Relaxed structures from a DFT study of COH adsorbed on Ru(10-11)

They can include metastable forms and reference structures, such as a clean host or a free molecule. Learned potentials proposed many of the starting structures, and made any amorphous part.

A slab (CHORu56), relaxed in rev-vdW-DF2 with the first 28 atoms held:
59
Lattice="9.7555 0 0 -4.8777 9.4871 0 0 0 22.5" pbc="T T F"
Ru 3.493 0 6
Ru 8.371 1.355 6
Ru 3.493 2.711 6
Ru -1.385 4.066 6
Ru 3.493 5.421 6
Ru -1.385 6.777 6
Ru 3.493 8.132 6
Ru 0.866 0 6.343
Ru 5.743 1.355 6.343
Ru 0.866 2.711 6.343
Ru 5.744 4.066 6.343
Ru 0.866 5.421 6.343
Ru 5.744 6.777 6.343
Ru 0.866 8.132 6.343
Ru 7.241 0 8.058
Ru 2.363 1.355 8.058
Ru 7.241 2.711 8.058
Ru 2.363 4.066 8.058
Ru -2.515 5.421 8.058
Ru 2.363 6.777 8.058
Ru -2.515 8.132 8.058
Ru 4.614 0 8.401
Ru -0.264 1.355 8.401
Ru 4.614 2.711 8.401
Ru -0.264 4.066 8.401
Ru 4.614 5.421 8.401
Ru -0.264 6.777 8.401
Ru 4.614 8.132 8.401
Ru 1.23 0.004 10.134
Ru 6.103 1.368 10.145
Ru 6.103 4.067 10.142
Ru 1.227 5.432 10.136
Ru 1.231 2.717 10.161
Ru 6.093 6.782 10.155
Ru 1.216 8.142 10.155
Ru 8.354 0.009 10.494
Ru 3.475 1.357 10.478
Ru 8.354 2.716 10.455
Ru 3.476 4.077 10.48
Ru -1.403 5.42 10.497
Ru 3.471 6.793 10.488
Ru -1.405 8.128 10.489
Ru 4.996 0.013 12.144
Ru 5.004 2.716 12.137
Ru 4.997 5.422 12.146
Ru 0.126 6.787 12.144
Ru 5.006 8.138 12.145
Ru 0.133 1.39 12.195
Ru 0.138 4.049 12.197
Ru 2.327 0.013 12.425
Ru 2.384 2.718 12.436
Ru 2.327 5.425 12.426
Ru -2.547 6.779 12.425
Ru 2.332 8.137 12.427
Ru 7.229 1.339 12.467
Ru 7.23 4.09 12.465
C -1.149 2.715 13.329
O -1.121 2.712 14.701
H -0.206 2.544 15.01

A slab (CHORu56), relaxed in rev-vdW-DF2 with the first 28 atoms held:
59
Lattice="9.7555 0 0 -4.8777 9.4871 0 0 0 22.5" pbc="T T F"
Ru 3.493 0 6
Ru 8.371 1.355 6
Ru 3.493 2.711 6
Ru -1.385 4.066 6
Ru 3.493 5.421 6
Ru -1.385 6.777 6
Ru 3.493 8.132 6
Ru 0.866 0 6.343
Ru 5.743 1.355 6.343
Ru 0.866 2.711 6.343
Ru 5.744 4.066 6.343
Ru 0.866 5.421 6.343
Ru 5.744 6.777 6.343
Ru 0.866 8.132 6.343
Ru 7.241 0 8.058
Ru 2.363 1.355 8.058
Ru 7.241 2.711 8.058
Ru 2.363 4.066 8.058
Ru -2.515 5.421 8.058
Ru 2.363 6.777 8.058
Ru -2.515 8.132 8.058
Ru 4.614 0 8.401
Ru -0.264 1.355 8.401
Ru 4.614 2.711 8.401
Ru -0.264 4.066 8.401
Ru 4.614 5.421 8.401
Ru -0.264 6.777 8.401
Ru 4.614 8.132 8.401
Ru 6.102 1.356 10.142
Ru 1.227 2.721 10.136
Ru 6.108 6.781 10.134
Ru 1.225 8.145 10.146
Ru 1.231 0.007 10.161
Ru 6.092 4.072 10.155
Ru 1.216 5.431 10.155
Ru 8.354 0.006 10.456
Ru 3.476 1.367 10.48
Ru 8.352 2.71 10.497
Ru 3.47 4.082 10.488
Ru -1.406 5.417 10.489
Ru 3.476 6.786 10.494
Ru -1.403 8.134 10.478
Ru 5.003 0.006 12.137
Ru 4.996 2.712 12.146
Ru 0.125 4.077 12.144
Ru 5.006 5.427 12.145
Ru 0.119 6.79 12.144
Ru 0.137 1.339 12.196
Ru 5.01 8.166 12.195
Ru 2.384 0.007 12.437
Ru 2.327 2.715 12.425
Ru 7.208 4.069 12.425
Ru 2.332 5.426 12.427
Ru -2.55 6.79 12.425
Ru 7.229 1.38 12.465
Ru 2.351 8.116 12.467
C 8.607 0.005 13.329
O 8.635 0.007 14.701
H 4.675 9.339 15.01

A slab (CHORu56), relaxed in rev-vdW-DF2 with the first 28 atoms held:
59
Lattice="9.7555 0 0 -4.8777 9.4871 0 0 0 22.5" pbc="T T F"
Ru 3.493 0 6
Ru 8.371 1.355 6
Ru 3.493 2.711 6
Ru -1.385 4.066 6
Ru 3.493 5.421 6
Ru -1.385 6.777 6
Ru 3.493 8.132 6
Ru 0.866 0 6.343
Ru 5.743 1.355 6.343
Ru 0.866 2.711 6.343
Ru 5.744 4.066 6.343
Ru 0.866 5.421 6.343
Ru 5.744 6.777 6.343
Ru 0.866 8.132 6.343
Ru 7.241 0 8.058
Ru 2.363 1.355 8.058
Ru 7.241 2.711 8.058
Ru 2.363 4.066 8.058
Ru -2.515 5.421 8.058
Ru 2.363 6.777 8.058
Ru -2.515 8.132 8.058
Ru 4.614 0 8.401
Ru -0.264 1.355 8.401
Ru 4.614 2.711 8.401
Ru -0.264 4.066 8.401
Ru 4.614 5.421 8.401
Ru -0.264 6.777 8.401
Ru 4.614 8.132 8.401
Ru 6.104 1.361 10.146
Ru 1.23 2.718 10.148
Ru 1.229 5.426 10.148
Ru 6.104 6.789 10.144
Ru 1.219 0.008 10.154
Ru 6.121 4.072 10.17
Ru 1.215 8.137 10.153
Ru 8.354 0.001 10.498
Ru 3.468 1.355 10.483
Ru 8.358 2.699 10.464
Ru 3.49 4.067 10.488
Ru -1.405 5.438 10.472
Ru 3.464 6.787 10.474
Ru -1.398 8.138 10.5
Ru 0.13 4.066 12.133
Ru 5.009 8.141 12.149
Ru 5.01 0.006 12.152
Ru 0.121 1.365 12.151
Ru 5.006 2.726 12.192
Ru 4.994 5.419 12.185
Ru 0.122 6.775 12.154
Ru 2.338 0.018 12.428
Ru 7.233 1.315 12.425
Ru 2.324 2.718 12.43
Ru 2.319 5.424 12.427
Ru -2.522 6.834 12.428
Ru 2.339 8.124 12.427
Ru 7.284 4.072 12.49
C 5.637 4.138 13.62
O 5.493 4.098 14.947
H 4.606 4.433 15.198

A slab (CHORu56), relaxed in rev-vdW-DF2 with the first 28 atoms held:
59
Lattice="9.7555 0 0 -4.8777 9.4871 0 0 0 22.5" pbc="T T F"
Ru 3.493 0 6
Ru 8.371 1.355 6
Ru 3.493 2.711 6
Ru -1.385 4.066 6
Ru 3.493 5.421 6
Ru -1.385 6.777 6
Ru 3.493 8.132 6
Ru 0.866 0 6.343
Ru 5.743 1.355 6.343
Ru 0.866 2.711 6.343
Ru 5.744 4.066 6.343
Ru 0.866 5.421 6.343
Ru 5.744 6.777 6.343
Ru 0.866 8.132 6.343
Ru 7.241 0 8.058
Ru 2.363 1.355 8.058
Ru 7.241 2.711 8.058
Ru 2.363 4.066 8.058
Ru -2.515 5.421 8.058
Ru 2.363 6.777 8.058
Ru -2.515 8.132 8.058
Ru 4.614 0 8.401
Ru -0.264 1.355 8.401
Ru 4.614 2.711 8.401
Ru -0.264 4.066 8.401
Ru 4.614 5.421 8.401
Ru -0.264 6.777 8.401
Ru 4.614 8.132 8.401
Ru 1.222 0.006 10.149
Ru 6.111 1.377 10.169
Ru 1.227 2.713 10.152
Ru 6.11 4.07 10.151
Ru 1.234 5.429 10.152
Ru 6.103 6.792 10.152
Ru 1.233 8.128 10.168
Ru -1.38 2.738 10.445
Ru 8.345 0.005 10.488
Ru 3.483 1.363 10.48
Ru 3.474 4.07 10.489
Ru -1.405 5.427 10.488
Ru 3.496 6.761 10.451
Ru -1.397 8.127 10.478
Ru 0.119 1.366 12.139
Ru 0.134 4.064 12.137
Ru 5.016 5.437 12.142
Ru 0.122 6.744 12.148
Ru 4.992 8.132 12.14
Ru 4.99 0.005 12.182
Ru 4.995 2.753 12.15
Ru 2.33 0.004 12.415
Ru 2.351 2.7 12.429
Ru 7.223 4.062 12.426
Ru 2.347 5.428 12.429
Ru -2.525 6.799 12.429
Ru 7.221 1.384 12.512
Ru 2.334 8.105 12.5
C 6.342 0.042 13.709
O 6.218 0.025 15.044
H 0.699 8.821 15.311
